Relaxed structures: Mg(0001) on Ti2N(111) (anti-rutile structure)

The metal film is strained to fit the substrate, and the learned potential PET-MAD placed it. DFT then relaxed the substrate's upper half and the film's two nearest planes, with the rest of the film rigid.

The substrate's slab alone (16 N and 32 Ti atoms), relaxed in r2SCAN+rVV10:
48
Lattice="5.7764 0 0 -2.6216 11.1137 0 0 0 28.2022" pbc="T T F"
N 1.325 1.003 5.5
N 2.902 6.56 5.5
Ti 2.951 2.21 5.558
Ti -1.248 7.767 5.558
Ti 0.097 2.614 5.78
Ti 4.093 4.924 5.756
Ti 1.674 8.171 5.78
Ti -0.106 10.481 5.756
Ti 1.266 5.348 5.914
Ti 2.843 10.905 5.914
N 4.2 3.179 6.795
N 0.001 8.736 6.795
Ti 1.385 1.049 7.737
Ti 2.963 6.606 7.737
Ti 4.272 1.461 7.94
Ti 2.549 3.717 7.915
N 1.295 5.35 7.95
Ti 0.073 7.018 7.94
Ti -1.65 9.274 7.915
N 2.872 10.907 7.95
Ti -0.355 4.132 8.15
Ti 1.222 9.689 8.15
N 2.622 1.981 9.091
N -1.577 7.538 9.091
Ti 1.422 5.349 10.008
Ti 2.999 10.906 10.008
Ti 0.918 2.488 10.158
N -0.259 4.174 10.23
Ti 2.495 8.045 10.158
N 1.319 9.73 10.23
Ti 2.734 0.312 10.333
Ti 4.311 5.869 10.333
Ti 3.797 3.015 10.402
Ti -0.402 8.572 10.402
N 0.916 0.871 11.376
N 2.494 6.428 11.376
Ti 4.879 1.288 12.313
Ti -0.188 4.096 12.278
Ti 0.68 6.845 12.313
Ti 1.389 9.653 12.278
Ti 2.891 4.781 12.496
Ti -1.308 10.338 12.496
Ti 2.164 1.947 12.594
N 3.877 3.029 12.611
Ti 3.742 7.504 12.594
N -0.322 8.586 12.611
N 3.144 0.238 12.673
N -1.055 5.795 12.673

The strained film alone (28 Mg atoms), relaxed in r2SCAN+rVV10:
28
Lattice="5.7764 0 0 -2.6216 11.1137 0 0 0 28.2022" pbc="T T F"
Mg 4.304 0.873 14.766
Mg 1.454 2.46 14.766
Mg 4.38 4.048 14.766
Mg 1.53 5.636 14.766
Mg -1.32 7.223 14.766
Mg 1.606 8.811 14.766
Mg -1.244 10.399 14.766
Mg 2.417 0.845 17.342
Mg -0.433 2.433 17.342
Mg 2.493 4.021 17.342
Mg -0.357 5.608 17.342
Mg 2.569 7.196 17.342
Mg -0.281 8.784 17.342
Mg 2.646 10.371 17.342
Mg 4.311 0.866 19.916
Mg 1.461 2.454 19.916
Mg 4.387 4.041 19.916
Mg 1.537 5.629 19.916
Mg -1.313 7.217 19.916
Mg 1.613 8.804 19.916
Mg -1.237 10.392 19.916
Mg 2.386 0.866 22.479
Mg -0.464 2.454 22.479
Mg 2.462 4.041 22.479
Mg -0.388 5.629 22.479
Mg 2.538 7.217 22.479
Mg -0.312 8.804 22.479
Mg 2.614 10.392 22.479
